Relaxed structures from a DFT study of BO adsorbed on Al-terminated Al3Ta(110)

They can include metastable forms and reference structures, such as a clean host or a free molecule. Learned potentials proposed many of the starting structures, and made any amorphous part.

A slab (Al66BOTa18), relaxed in rev-vdW-DF2 with the first 48 atoms held:
86
Lattice="10.8783 0 0 -2.7196 12.8247 0 0 0 22.5" pbc="T T F"
Al 1.36 2.138 6
Al 4.079 2.138 6
Al 6.799 2.138 6
Al 9.518 2.138 6
Al -1.36 6.412 6
Al 1.36 6.412 6
Al 4.079 6.412 6
Al 6.799 6.412 6
Al -1.36 10.687 6
Al 1.36 10.687 6
Al 4.079 10.687 6
Al 6.799 10.687 6
Al 0 0 7.36
Ta 2.72 0 7.36
Al 5.439 0 7.36
Ta 8.159 0 7.36
Ta 0 4.275 7.36
Al 2.72 4.275 7.36
Ta 5.439 4.275 7.36
Al 8.159 4.275 7.36
Al 0 8.55 7.36
Ta 2.72 8.55 7.36
Al 5.439 8.55 7.36
Ta 8.159 8.55 7.36
Al 1.36 2.138 8.72
Al 4.079 2.138 8.72
Al 6.799 2.138 8.72
Al 9.518 2.138 8.72
Al -1.36 6.412 8.72
Al 1.36 6.412 8.72
Al 4.079 6.412 8.72
Al 6.799 6.412 8.72
Al -1.36 10.687 8.72
Al 1.36 10.687 8.72
Al 4.079 10.687 8.72
Al 6.799 10.687 8.72
Ta 0 0 10.079
Al 2.72 0 10.079
Ta 5.439 0 10.079
Al 8.159 0 10.079
Al 0 4.275 10.079
Ta 2.72 4.275 10.079
Al 5.439 4.275 10.079
Ta 8.159 4.275 10.079
Ta 0 8.55 10.079
Al 2.72 8.55 10.079
Ta 5.439 8.55 10.079
Al 8.159 8.55 10.079
Al 4.077 2.132 11.393
Al 6.8 2.14 11.412
Al 9.519 2.146 11.39
Al 1.359 6.409 11.416
Al 4.08 6.416 11.41
Al 6.797 6.417 11.412
Al 9.513 6.415 11.416
Al -1.356 10.682 11.42
Al 1.371 10.676 11.399
Al 4.083 10.686 11.416
Al 6.8 10.687 11.414
Al 1.358 2.138 11.464
Ta 8.163 0.009 12.783
Ta -0.021 4.259 12.802
Ta 5.439 4.285 12.781
Ta 2.727 8.542 12.785
Ta 8.16 8.553 12.792
Ta -0.008 12.804 12.819
Al 10.858 0.034 12.906
Al 2.724 4.278 13.023
Al 8.14 4.291 12.998
Al 0.007 8.535 13.022
Al 5.443 8.554 13.012
Al 2.731 12.814 13.005
Al 6.774 2.145 14.05
Al 4.085 2.154 14.006
Al 9.444 2.164 14.015
Al 1.396 10.645 14.033
Al -1.358 6.406 14.058
Al 1.356 6.402 14.06
Al 4.077 6.41 14.051
Al 6.804 6.422 14.054
Al -1.357 10.66 14.071
Al 4.097 10.687 14.058
Al 6.806 10.702 14.059
Al 1.299 2.344 14.281
B 1.845 0.296 14.791
O 1.342 1.074 15.716

A slab (Al66BOTa18), relaxed in rev-vdW-DF2 with the first 48 atoms held:
86
Lattice="10.8783 0 0 -2.7196 12.8247 0 0 0 22.5" pbc="T T F"
Al 1.36 2.138 6
Al 4.079 2.138 6
Al 6.799 2.138 6
Al 9.518 2.138 6
Al -1.36 6.412 6
Al 1.36 6.412 6
Al 4.079 6.412 6
Al 6.799 6.412 6
Al -1.36 10.687 6
Al 1.36 10.687 6
Al 4.079 10.687 6
Al 6.799 10.687 6
Al 0 0 7.36
Ta 2.72 0 7.36
Al 5.439 0 7.36
Ta 8.159 0 7.36
Ta 0 4.275 7.36
Al 2.72 4.275 7.36
Ta 5.439 4.275 7.36
Al 8.159 4.275 7.36
Al 0 8.55 7.36
Ta 2.72 8.55 7.36
Al 5.439 8.55 7.36
Ta 8.159 8.55 7.36
Al 1.36 2.138 8.72
Al 4.079 2.138 8.72
Al 6.799 2.138 8.72
Al 9.518 2.138 8.72
Al -1.36 6.412 8.72
Al 1.36 6.412 8.72
Al 4.079 6.412 8.72
Al 6.799 6.412 8.72
Al -1.36 10.687 8.72
Al 1.36 10.687 8.72
Al 4.079 10.687 8.72
Al 6.799 10.687 8.72
Ta 0 0 10.079
Al 2.72 0 10.079
Ta 5.439 0 10.079
Al 8.159 0 10.079
Al 0 4.275 10.079
Ta 2.72 4.275 10.079
Al 5.439 4.275 10.079
Ta 8.159 4.275 10.079
Ta 0 8.55 10.079
Al 2.72 8.55 10.079
Ta 5.439 8.55 10.079
Al 8.159 8.55 10.079
Al 1.359 2.141 11.387
Al 4.079 2.135 11.413
Al 6.798 2.129 11.391
Al -1.358 6.417 11.418
Al 1.368 6.423 11.4
Al 4.085 6.413 11.415
Al 6.803 6.413 11.414
Al -1.362 10.684 11.415
Al 1.359 10.687 11.411
Al 4.076 10.684 11.412
Al 6.797 10.686 11.415
Al 9.517 2.136 11.463
Ta 8.139 0.005 12.803
Ta -0.003 4.291 12.822
Ta 5.447 4.27 12.783
Ta 8.161 8.546 12.79
Ta 2.729 8.558 12.788
Ta -0.001 12.822 12.778
Al 8.143 4.238 12.915
Al 2.736 4.29 13.002
Al 5.446 8.55 13.015
Al 0.007 8.561 13.018
Al -2.713 12.821 13.023
Al 2.7 12.813 12.997
Al 1.373 2.125 13.998
Al 6.726 2.112 14.016
Al 1.397 6.454 14.034
Al 4.061 2.133 14.052
Al -1.354 6.436 14.069
Al 4.1 6.415 14.057
Al 6.809 6.4 14.057
Al -1.362 10.685 14.055
Al 1.361 10.685 14.054
Al 4.083 10.695 14.052
Al 6.801 10.69 14.059
Al 9.443 1.927 14.272
B -0.813 3.944 14.81
O 9.557 3.167 15.731

A slab (Al66BOTa18), relaxed in rev-vdW-DF2 with the first 48 atoms held:
86
Lattice="10.8783 0 0 -2.7196 12.8247 0 0 0 22.5" pbc="T T F"
Al 1.36 2.138 6
Al 4.079 2.138 6
Al 6.799 2.138 6
Al 9.518 2.138 6
Al -1.36 6.412 6
Al 1.36 6.412 6
Al 4.079 6.412 6
Al 6.799 6.412 6
Al -1.36 10.687 6
Al 1.36 10.687 6
Al 4.079 10.687 6
Al 6.799 10.687 6
Al 0 0 7.36
Ta 2.72 0 7.36
Al 5.439 0 7.36
Ta 8.159 0 7.36
Ta 0 4.275 7.36
Al 2.72 4.275 7.36
Ta 5.439 4.275 7.36
Al 8.159 4.275 7.36
Al 0 8.55 7.36
Ta 2.72 8.55 7.36
Al 5.439 8.55 7.36
Ta 8.159 8.55 7.36
Al 1.36 2.138 8.72
Al 4.079 2.138 8.72
Al 6.799 2.138 8.72
Al 9.518 2.138 8.72
Al -1.36 6.412 8.72
Al 1.36 6.412 8.72
Al 4.079 6.412 8.72
Al 6.799 6.412 8.72
Al -1.36 10.687 8.72
Al 1.36 10.687 8.72
Al 4.079 10.687 8.72
Al 6.799 10.687 8.72
Ta 0 0 10.079
Al 2.72 0 10.079
Ta 5.439 0 10.079
Al 8.159 0 10.079
Al 0 4.275 10.079
Ta 2.72 4.275 10.079
Al 5.439 4.275 10.079
Ta 8.159 4.275 10.079
Ta 0 8.55 10.079
Al 2.72 8.55 10.079
Ta 5.439 8.55 10.079
Al 8.159 8.55 10.079
Al 4.079 2.129 11.391
Al 6.798 2.135 11.412
Al 9.521 2.143 11.392
Al 1.356 6.418 11.42
Al 4.077 6.413 11.414
Al 6.795 6.413 11.416
Al 9.507 6.424 11.399
Al -1.36 10.691 11.416
Al 1.365 10.684 11.416
Al 4.081 10.683 11.412
Al 6.798 10.683 11.411
Al 1.362 2.137 11.464
Ta 2.74 0.015 12.801
Ta 0.006 4.295 12.82
Ta 5.433 4.266 12.783
Ta 2.718 8.547 12.792
Ta 8.15 8.557 12.785
Ta 5.439 12.815 12.781
Al 2.737 4.24 12.908
Al 8.145 4.286 13.004
Al 5.434 8.546 13.012
Al -0.008 8.565 13.021
Al 2.738 12.81 12.998
Al 8.153 12.822 13.023
Al 4.151 2.111 14.015
Al 9.51 2.121 14.005
Al 9.481 6.455 14.033
Al 6.821 2.13 14.05
Al 1.355 6.439 14.071
Al 4.07 6.399 14.058
Al 6.779 6.413 14.058
Al -1.357 10.698 14.059
Al 1.357 10.693 14.058
Al 4.073 10.678 14.053
Al 6.801 10.689 14.051
Al 1.421 1.93 14.281
B 0.857 3.971 14.797
O 1.36 3.193 15.722
